Relaxed structures: Fm-3m BaO(100) on P42/ncm AuBr(001)

9 cells of BaO(100) on 8 of AuBr(001), with [01-1] along [110]; the film is strained by +1.1% and +1.1% in the plane and −0.5% along its normal. The learned potential PET-MAD placed the film on the substrate, for up to three pairs of terminations. DFT then relaxed up to 6 Å on each side of the interface, with the rest of the substrate held and the rest of the film rigid, and the same atoms of each slab alone.

The interface (48 Au, 63 Ba, 48 Br and 63 O atoms), relaxed in r2SCAN+rVV10:
222
Lattice="8.3673 8.3673 0 -8.3673 8.3673 0 0 0 50.4" pbc="T T F"
Br 0.002 2.089 7.118
Br -4.181 6.273 7.118
Br 0.002 6.273 7.118
Br 4.186 6.273 7.118
Br -4.181 10.457 7.118
Br 0.002 10.457 7.118
Br 4.186 10.457 7.118
Br 0.002 14.64 7.118
Au -1.042 3.131 9.113
Au -3.136 5.225 9.111
Au 1.048 5.225 9.111
Au -5.226 7.314 9.113
Au -1.042 7.314 9.113
Au 3.141 7.314 9.113
Au -7.319 9.409 9.111
Au -3.136 9.409 9.111
Au 1.048 9.409 9.111
Au 5.231 9.409 9.111
Au -5.226 11.498 9.113
Au -1.042 11.498 9.113
Au 3.141 11.498 9.113
Au -3.136 13.592 9.111
Au 1.048 13.592 9.111
Au -1.042 15.682 9.113
Br -2.089 4.176 11.097
Br 2.095 4.176 11.097
Br -6.273 8.36 11.097
Br -2.089 8.36 11.097
Br 2.095 8.36 11.097
Br 6.278 8.36 11.097
Br -2.089 12.544 11.097
Br 2.095 12.544 11.097
Br 0 2.092 13.4
Br -4.184 6.276 13.4
Br 0 6.276 13.4
Br 4.184 6.276 13.4
Br -4.184 10.459 13.4
Br 0 10.459 13.4
Br 4.184 10.459 13.4
Br 0 14.643 13.4
Au -1.046 1.046 15.386
Au -3.138 3.138 15.386
Au 1.046 3.138 15.386
Au -5.23 5.23 15.386
Au -1.046 5.23 15.386
Au 3.138 5.23 15.386
Au -7.321 7.321 15.386
Au -3.138 7.321 15.386
Au 1.046 7.321 15.386
Au 5.23 7.321 15.386
Au -5.23 9.413 15.386
Au -1.046 9.413 15.386
Au 3.138 9.413 15.386
Au -3.138 11.505 15.386
Au 1.046 11.505 15.386
Au -1.046 13.597 15.386
Br -2.092 4.184 17.372
Br 2.092 4.184 17.372
Br -6.276 8.367 17.372
Br -2.092 8.367 17.372
Br 2.092 8.367 17.372
Br 6.276 8.367 17.372
Br -2.092 12.551 17.372
Br 2.092 12.551 17.372
Br 0.026 10.541 19.546
Br 0.004 6.161 19.605
Br 4.274 6.294 19.666
Br -4.296 10.468 19.675
Br -4.258 6.26 19.789
Br 4.314 10.469 19.799
Br 0.016 2.014 19.92
Br -0.008 14.771 19.871
Au -1.022 7.308 21.518
Au 1.055 9.427 21.482
Au -1.054 11.533 21.541
Au 1.092 5.204 21.632
Au 3.159 7.348 21.596
Au -3.15 9.423 21.582
Au 3.098 3.183 21.706
Au -3.138 5.252 21.746
Au 3.174 11.478 21.733
Au -3.082 13.585 21.665
Au -5.257 7.36 21.807
Au 1.02 13.627 21.799
Au -1.02 3.15 21.865
Au 7.268 7.398 21.93
Au -7.247 9.366 21.95
Au 5.294 9.382 21.855
Br 1.936 8.327 23.529
Br -1.92 8.471 23.515
Br -2.161 12.341 23.639
Br 2.264 4.44 23.729
Br 1.991 12.387 23.719
Br -2.02 4.375 23.797
Br 6.076 8.279 24.026
Br -6.045 8.415 23.985
Ba 0.088 5.423 26.729
Ba -5.493 11.008 26.749
Ba 0.084 11.004 26.726
Ba -2.696 8.214 26.822
Ba 2.868 8.22 26.812
Ba 5.663 11.002 26.762
Ba -2.695 13.79 26.77
Ba 2.877 13.795 26.778
Ba 0.087 16.587 26.758
O 0.082 2.64 26.937
O -2.684 5.423 26.921
O 2.87 5.416 26.915
O -5.499 8.233 26.904
O 0.095 8.228 26.928
O 5.678 8.22 26.908
O -2.686 11.025 26.924
O 2.879 11.021 26.928
O 0.101 13.803 26.937
O 0.091 5.436 29.416
O -2.709 8.216 29.436
O 2.889 8.217 29.431
O -5.482 11.001 29.419
O 0.088 11.003 29.416
O 5.661 10.998 29.428
O -2.705 13.808 29.42
O 2.887 13.809 29.429
O 0.088 16.586 29.429
Ba 0.09 2.648 29.483
Ba -2.69 5.415 29.493
Ba 2.87 5.417 29.487
Ba -5.502 8.224 29.5
Ba 0.09 8.22 29.494
Ba 5.678 8.221 29.503
Ba -2.693 11.017 29.49
Ba 2.868 11.017 29.491
Ba 0.09 13.79 29.486
O 0.091 2.642 32.242
O -2.698 5.431 32.242
Ba 0.091 5.431 32.242
O 2.88 5.431 32.242
O -5.488 8.22 32.242
Ba -2.698 8.22 32.242
O 0.091 8.22 32.242
Ba 2.88 8.22 32.242
O 5.669 8.22 32.242
Ba -5.488 11.009 32.242
O -2.698 11.009 32.242
Ba 0.091 11.009 32.242
O 2.88 11.009 32.242
Ba 5.669 11.009 32.242
Ba -2.698 13.798 32.242
O 0.091 13.798 32.242
Ba 2.88 13.798 32.242
Ba 0.091 16.587 32.242
Ba 0.091 2.642 34.987
Ba -2.698 5.431 34.987
O 0.091 5.431 34.987
Ba 2.88 5.431 34.987
Ba -5.488 8.22 34.987
O -2.698 8.22 34.987
Ba 0.091 8.22 34.987
O 2.88 8.22 34.987
Ba 5.669 8.22 34.987
O -5.488 11.009 34.987
Ba -2.698 11.009 34.987
O 0.091 11.009 34.987
Ba 2.88 11.009 34.987
O 5.669 11.009 34.987
O -2.698 13.798 34.987
Ba 0.091 13.798 34.987
O 2.88 13.798 34.987
O 0.091 16.587 34.987
O 0.091 2.642 37.732
O -2.698 5.431 37.732
Ba 0.091 5.431 37.732
O 2.88 5.431 37.732
O -5.488 8.22 37.732
Ba -2.698 8.22 37.732
O 0.091 8.22 37.732
Ba 2.88 8.22 37.732
O 5.669 8.22 37.732
Ba -5.488 11.009 37.732
O -2.698 11.009 37.732
Ba 0.091 11.009 37.732
O 2.88 11.009 37.732
Ba 5.669 11.009 37.732
Ba -2.698 13.798 37.732
O 0.091 13.798 37.732
Ba 2.88 13.798 37.732
Ba 0.091 16.587 37.732
Ba 0.094 2.645 40.492
Ba -2.696 5.434 40.492
O 0.078 5.428 40.549
Ba 2.883 5.434 40.492
Ba -5.485 8.223 40.492
O -2.711 8.217 40.549
Ba 0.094 8.223 40.492
O 2.867 8.217 40.549
Ba 5.672 8.223 40.492
O -5.501 11.006 40.549
Ba -2.696 11.012 40.492
O 0.078 11.006 40.549
Ba 2.883 11.012 40.492
O 5.656 11.006 40.549
O -2.711 13.795 40.549
Ba 0.094 13.801 40.492
O 2.867 13.795 40.549
O 0.078 16.584 40.549
O 0.086 2.625 43.068
O -2.703 5.414 43.068
O 2.875 5.414 43.068
O -5.492 8.203 43.068
O 0.086 8.203 43.068
O 5.664 8.203 43.068
O -2.703 10.992 43.068
O 2.875 10.992 43.068
O 0.086 13.781 43.068
Ba 0.089 5.428 43.196
Ba -2.7 8.217 43.196
Ba 2.878 8.217 43.196
Ba -5.489 11.006 43.196
Ba 0.089 11.006 43.196
Ba 5.667 11.006 43.196
Ba -2.7 13.795 43.196
Ba 2.878 13.795 43.196
Ba 0.089 16.584 43.196

The strained slab of Fm-3m BaO(100) alone (63 Ba and 63 O atoms), relaxed in r2SCAN+rVV10:
126
Lattice="8.3673 8.3673 0 -8.3673 8.3673 0 0 0 30.24" pbc="T T F"
Ba 0.099 5.429 6.92
Ba -2.69 8.219 6.919
Ba 2.888 8.219 6.919
Ba -5.48 11.007 6.92
Ba 0.095 11.009 6.92
Ba 5.672 11.015 6.919
Ba -2.691 13.8 6.919
Ba 2.884 13.801 6.92
Ba 0.093 16.588 6.919
O 0.096 2.646 7.047
O -2.696 5.428 7.047
O 2.881 5.437 7.048
O -5.482 8.221 7.048
O 0.09 8.225 7.048
O 5.673 8.22 7.047
O -2.695 11.012 7.047
O 2.884 11.012 7.048
O 0.093 13.803 7.047
O 0.099 5.44 9.547
O -2.688 8.227 9.546
O 2.889 8.228 9.546
O -5.478 11.017 9.546
O 0.1 11.019 9.547
O 5.678 11.016 9.547
O -2.689 13.806 9.547
O 2.888 13.807 9.547
O 0.1 16.596 9.546
Ba 0.098 2.652 9.621
Ba -2.691 5.443 9.623
Ba 2.889 5.44 9.622
Ba -5.483 8.227 9.622
Ba 0.099 8.229 9.622
Ba 5.676 8.231 9.622
Ba -2.693 11.016 9.623
Ba 2.889 11.019 9.622
Ba 0.095 13.805 9.623
O 0.105 2.656 12.38
O -2.684 5.445 12.38
Ba 0.105 5.445 12.38
O 2.894 5.445 12.38
O -5.473 8.234 12.38
Ba -2.684 8.234 12.38
O 0.105 8.234 12.38
Ba 2.894 8.234 12.38
O 5.684 8.234 12.38
Ba -5.473 11.023 12.38
O -2.684 11.023 12.38
Ba 0.105 11.023 12.38
O 2.894 11.023 12.38
Ba 5.684 11.023 12.38
Ba -2.684 13.812 12.38
O 0.105 13.812 12.38
Ba 2.894 13.812 12.38
Ba 0.105 16.601 12.38
Ba 0.105 2.656 15.125
Ba -2.684 5.445 15.125
O 0.105 5.445 15.125
Ba 2.894 5.445 15.125
Ba -5.473 8.234 15.125
O -2.684 8.234 15.125
Ba 0.105 8.234 15.125
O 2.894 8.234 15.125
Ba 5.684 8.234 15.125
O -5.473 11.023 15.125
Ba -2.684 11.023 15.125
O 0.105 11.023 15.125
Ba 2.894 11.023 15.125
O 5.684 11.023 15.125
O -2.684 13.812 15.125
Ba 0.105 13.812 15.125
O 2.894 13.812 15.125
O 0.105 16.601 15.125
O 0.105 2.656 17.87
O -2.684 5.445 17.87
Ba 0.105 5.445 17.87
O 2.894 5.445 17.87
O -5.473 8.234 17.87
Ba -2.684 8.234 17.87
O 0.105 8.234 17.87
Ba 2.894 8.234 17.87
O 5.684 8.234 17.87
Ba -5.473 11.023 17.87
O -2.684 11.023 17.87
Ba 0.105 11.023 17.87
O 2.894 11.023 17.87
Ba 5.684 11.023 17.87
Ba -2.684 13.812 17.87
O 0.105 13.812 17.87
Ba 2.894 13.812 17.87
Ba 0.105 16.601 17.87
Ba 0.108 2.659 20.63
Ba -2.681 5.448 20.63
Ba 2.897 5.448 20.63
Ba -5.47 8.237 20.63
Ba 0.108 8.237 20.63
Ba 5.686 8.237 20.63
Ba -2.681 11.026 20.63
Ba 2.897 11.026 20.63
Ba 0.108 13.815 20.63
O 0.092 5.442 20.687
O -2.697 8.231 20.687
O 2.881 8.231 20.687
O -5.486 11.02 20.687
O 0.092 11.02 20.687
O 5.67 11.02 20.687
O -2.697 13.809 20.687
O 2.881 13.809 20.687
O 0.092 16.599 20.687
O 0.1 2.639 23.206
O -2.689 5.428 23.206
O 2.89 5.428 23.206
O -5.478 8.217 23.206
O 0.1 8.217 23.206
O 5.679 8.217 23.206
O -2.689 11.006 23.206
O 2.89 11.006 23.206
O 0.1 13.795 23.206
Ba 0.104 5.442 23.334
Ba -2.685 8.231 23.334
Ba 2.893 8.231 23.334
Ba -5.474 11.02 23.334
Ba 0.104 11.02 23.334
Ba 5.682 11.02 23.334
Ba -2.685 13.809 23.334
Ba 2.893 13.809 23.334
Ba 0.104 16.599 23.334
